Relaxed crystal structures

MoO3 (P21/m), relaxed in r2SCAN+rVV10:
{"group": "P2_1/m", "cell": {"a": 3.906, "b": 3.677, "c": 7.077, "beta": 103.56}, "sites": [["Mo", "2e", 0.1672, 0.25, 0.2102], ["O", "2e", 0.5961, 0.25, 0.1778], ["O", "2e", 0.2275, 0.25, 0.4517], ["O", "2e", 0.0561, 0.75, 0.1326]]}

MoO3 (Ima2), relaxed in r2SCAN+rVV10:
{"group": "Ima2", "cell": {"a": 7.197, "b": 5.343, "c": 5.576}, "sites": [["Mo", "4a", 0, 0, 0.054], ["O", "4b", 0.25, 0.0813, 0.9822], ["O", "8c", 0.9557, 0.2458, 0.248]]}

MoO3 (R3c), relaxed in r2SCAN+rVV10:
{"group": "R3c", "cell": {"a": 5.142, "c": 13.442}, "sites": [["Mo", "6a", 0, 0, 0], ["O", "18b", 0.0012, 0.4055, 0.2744]]}

MoO3 (Pm), relaxed in r2SCAN+rVV10:
{"group": "Pm", "cell": {"a": 3.878, "b": 3.661, "c": 11.196, "beta": 99.2}, "sites": [["Mo", "1a", 0.1365, 0, 0.133], ["Mo", "1b", 0.8665, 0.5, 0.8695], ["Mo", "1a", 0.2157, 0, 0.5107], ["O", "1a", 0.5733, 0, 0.1149], ["O", "1a", 0.1598, 0, 0.2845], ["O", "1b", 0.0381, 0.5, 0.088], ["O", "1b", 0.4304, 0.5, 0.8932], ["O", "1b", 0.834, 0.5, 0.7202], ["O", "1a", 0.9667, 0, 0.9231], ["O", "1a", 0.7551, 0, 0.4826], ["O", "1a", 0.3095, 0, 0.6625], ["O", "1b", 0.2693, 0.5, 0.471]]}

MoO3 (C2), relaxed in r2SCAN+rVV10:
{"group": "C2", "cell": {"a": 7.244, "b": 7.484, "c": 4.001, "beta": 89.86}, "sites": [["Mo", "4c", 0.2447, 0, 0.0814], ["O", "2a", 0, 0.9227, 0], ["O", "2a", 0, 0.5195, 0], ["O", "4c", 0.1997, 0.2278, 0.0141], ["O", "4c", 0.2483, 0.9821, 0.5087]]}

MoO3 (P21), relaxed in r2SCAN+rVV10:
{"group": "P2_1", "cell": {"a": 5.231, "b": 5.221, "c": 3.968, "beta": 89.89}, "sites": [["Mo", "2a", 0.2412, 0.033, 0.0778], ["O", "2a", 0.4529, 0.2931, 0.0094], ["O", "2a", 0.9455, 0.1963, 0.0092], ["O", "2a", 0.2481, 0.001, 0.5093]]}

WMoO6 (P1), relaxed in r2SCAN+rVV10:
{"group": "P1", "cell": {"a": 5.226, "b": 5.219, "c": 3.944, "alpha": 90.05, "beta": 89.92, "gamma": 90.07}, "sites": [["Mo", "1a", 0.243, 0.026, 0.076], ["W", "1a", 0.7563, 0.5253, 0.9308], ["O", "1a", 0.4544, 0.2927, 0.007], ["O", "1a", 0.546, 0.7944, 0.9923], ["O", "1a", 0.9478, 0.1973, 0.0062], ["O", "1a", 0.0542, 0.698, 0.9932], ["O", "1a", 0.2486, 0.0014, 0.5094], ["O", "1a", 0.7517, 0.4999, 0.4873]]}

MoO3 (P21), relaxed in HSE06+D3:
{"group": "P2_1", "cell": {"a": 5.211, "b": 5.2, "c": 4.024, "beta": 89.93}, "sites": [["Mo", "2a", 0.2427, 0.036, 0.0841], ["O", "2a", 0.4636, 0.2853, 0.011], ["O", "2a", 0.9545, 0.2086, 0.0106], ["O", "2a", 0.2479, 0.0078, 0.5027]]}

CrMoO6 (C2), relaxed in r2SCAN+rVV10:
{"group": "I2", "cell": {"a": 5.275, "b": 5.597, "c": 6.876, "beta": 89.62}, "sites": [["Mo", "2a", 0, 0.054, 0], ["Cr", "2b", 0.5, 0.5604, 0], ["O", "4c", 0.0833, 0.9713, 0.2606], ["O", "4c", 0.2455, 0.2428, 0.9483], ["O", "4c", 0.7672, 0.2339, 0.4535]]}

UMoO6 (R3), relaxed in r2SCAN+rVV10:
{"group": "R3", "cell": {"a": 5.291, "c": 13.797}, "sites": [["Mo", "3a", 0, 0, 0], ["U", "3a", 0, 0, 0.5011], ["O", "9b", 0.9846, 0.389, 0.2586], ["O", "9b", 0.5921, 0.9843, 0.7514]]}

MoTeO6 (R-3), relaxed in r2SCAN+rVV10:
{"group": "R-3", "cell": {"a": 4.984, "c": 13.127}, "sites": [["Mo", "3a", 0, 0, 0], ["Te", "3b", 0, 0, 0.5], ["O", "18f", 0.0002, 0.3821, 0.7494]]}
